Relaxed surfaces of TiTa4W3 (Pmmm)

Miller indices refer to the conventional cell with roughly a = 3.2 Å, b = 4.6 Å, c = 9.2 Å. A slab's termination, or an adsorbate's site, needn't be the most stable one. Unless it was free, the lattice is the bulk crystal's, which may come from another functional.

A (112) slab (16 Ta, 4 Ti and 12 W atoms), relaxed in RPBE:
32
Lattice="5.6571 0 0 -1.8922 10.6832 0 0 0 21.8863" pbc="T T F"
Ta -0.884 5.213 7.544
Ti -0.056 8.019 7.497
W 0.007 0.021 7.558
Ta 2.843 0.089 7.57
Ta 0.975 2.682 7.575
W 3.815 2.692 7.583
W 1.954 5.382 7.64
Ta 2.755 8.121 7.554
Ti 3.792 6.704 9.701
W 1.908 1.364 9.801
Ta 4.732 1.353 9.794
W 0.017 4.037 9.826
Ta 2.85 3.995 9.794
Ta 0.946 6.696 9.77
W 1.874 9.346 9.758
Ta -0.955 9.41 9.771
Ta 2.827 0.019 12.092
W 5.651 0.008 12.085
Ta 0.965 2.645 12.115
W 3.793 2.709 12.129
Ta -0.936 5.359 12.116
W -0.007 8.018 12.061
Ta 2.817 8.06 12.092
Ti 1.875 5.351 12.186
W 3.713 6.673 14.246
Ta 4.717 1.282 14.316
W 1.895 1.351 14.329
Ta 2.912 3.934 14.333
Ta 0.894 6.842 14.342
Ta -0.965 9.373 14.311
W 1.852 9.362 14.303
Ti 0.065 4.036 14.39

A (112) slab with O added as an adsorbate (1 O, 32 Ta, 8 Ti and 24 W atoms), relaxed in RPBE with the first 32 atoms held:
65
Lattice="-11.3142 0 0 -3.7649 -10.6832 0 0 0 21.8863" pbc="T T F"
Ti -9.478 -2.664 6.247
Ti -3.82 -2.664 6.247
W -9.415 -10.662 6.308
W -3.758 -10.662 6.308
Ta -12.237 -10.594 6.32
Ta -6.579 -10.594 6.32
Ta -14.104 -8.002 6.325
W -11.264 -7.991 6.333
Ta -8.447 -8.002 6.325
W -5.607 -7.991 6.333
Ta -10.306 -5.47 6.294
Ta -4.649 -5.47 6.294
Ta -6.667 -2.562 6.304
Ta -1.009 -2.562 6.304
W -13.125 -5.301 6.39
W -7.468 -5.301 6.39
Ta -10.347 -9.33 8.544
Ta -4.69 -9.33 8.544
Ta -12.229 -6.689 8.544
Ta -6.572 -6.689 8.544
Ti -11.287 -3.979 8.451
Ta -8.476 -3.988 8.52
Ti -5.63 -3.979 8.451
Ta -2.819 -3.988 8.52
Ta -10.377 -1.273 8.521
W -7.548 -1.337 8.508
Ta -4.72 -1.273 8.521
W -1.891 -1.337 8.508
W -13.171 -9.319 8.551
W -7.514 -9.319 8.551
W -9.405 -6.646 8.576
W -3.748 -6.646 8.576
Ta -12.247 -10.652 10.849
W -9.427 -10.668 10.83
Ta -6.602 -10.661 10.839
W -3.773 -10.676 10.83
W -9.427 -2.661 10.813
W -3.778 -2.661 10.811
Ta -6.606 -2.611 10.841
Ta -0.953 -2.624 10.836
Ta -14.116 -8.026 10.872
W -11.285 -7.965 10.884
Ta -8.458 -8.028 10.881
W -5.623 -7.976 10.868
Ta -10.348 -5.335 10.894
Ti -7.533 -5.326 10.95
Ta -4.698 -5.324 10.864
Ti -1.881 -5.32 10.934
W -11.379 -4.016 12.972
W -5.69 -4.002 12.996
W -1.935 -1.325 13.043
W -13.256 -9.365 13.052
Ta -4.712 -9.419 13.069
Ta -10.36 -9.327 13.136
W -7.502 -9.316 13.06
Ta -6.448 -6.744 13.09
Ta -2.892 -3.85 13.079
Ta -8.499 -3.796 13.101
Ta -10.408 -1.319 13.056
W -7.582 -1.284 13.064
Ta -4.761 -1.282 13.056
Ta -12.104 -6.744 13.176
Ti -3.721 -6.663 13.167
Ti -9.218 -6.579 13.29
O -10.619 -7.591 14.258

A (112) slab with O added as an adsorbate (1 O, 32 Ta, 8 Ti and 24 W atoms), relaxed in RPBE with the first 32 atoms held:
65
Lattice="-11.3142 0 0 -3.7649 -10.6832 0 0 0 21.8863" pbc="T T F"
Ti -9.478 -2.664 6.247
Ti -3.82 -2.664 6.247
W -9.415 -10.662 6.308
W -3.758 -10.662 6.308
Ta -12.237 -10.594 6.32
Ta -6.579 -10.594 6.32
Ta -14.104 -8.002 6.325
W -11.264 -7.991 6.333
Ta -8.447 -8.002 6.325
W -5.607 -7.991 6.333
Ta -10.306 -5.47 6.294
Ta -4.649 -5.47 6.294
Ta -6.667 -2.562 6.304
Ta -1.009 -2.562 6.304
W -13.125 -5.301 6.39
W -7.468 -5.301 6.39
Ta -10.347 -9.33 8.544
Ta -4.69 -9.33 8.544
Ta -12.229 -6.689 8.544
Ta -6.572 -6.689 8.544
Ti -11.287 -3.979 8.451
Ta -8.476 -3.988 8.52
Ti -5.63 -3.979 8.451
Ta -2.819 -3.988 8.52
Ta -10.377 -1.273 8.521
W -7.548 -1.337 8.508
Ta -4.72 -1.273 8.521
W -1.891 -1.337 8.508
W -13.171 -9.319 8.551
W -7.514 -9.319 8.551
W -9.405 -6.646 8.576
W -3.748 -6.646 8.576
Ta -12.252 -10.663 10.836
W -9.432 -10.67 10.828
Ta -6.602 -10.667 10.833
W -3.76 -10.669 10.845
W -9.429 -2.659 10.812
W -3.769 -2.665 10.813
Ta -6.606 -2.621 10.847
Ta -0.942 -2.612 10.843
Ta -14.107 -8.037 10.866
W -11.278 -7.956 10.886
Ta -8.457 -8.029 10.86
W -5.63 -7.979 10.877
Ti -13.187 -5.322 10.945
Ta -10.347 -5.318 10.882
Ti -7.535 -5.329 10.933
Ta -4.69 -5.327 10.882
Ta -10.36 -9.376 13.033
Ta -4.78 -9.44 13.039
W -11.317 -3.957 13.022
W -5.702 -4.019 12.989
W -7.604 -1.286 13.04
W -7.559 -9.336 13.079
W -13.214 -9.25 13.146
Ta -6.5 -6.761 13.085
Ta -12.055 -6.6 13.131
Ta -8.5 -3.824 13.099
Ta -2.856 -3.831 13.08
Ta -10.389 -1.287 13.085
Ta -4.743 -1.309 13.055
W -1.927 -1.323 13.059
Ti -9.271 -6.639 13.174
Ti -3.638 -6.725 13.254
O -13.524 -7.563 14.277
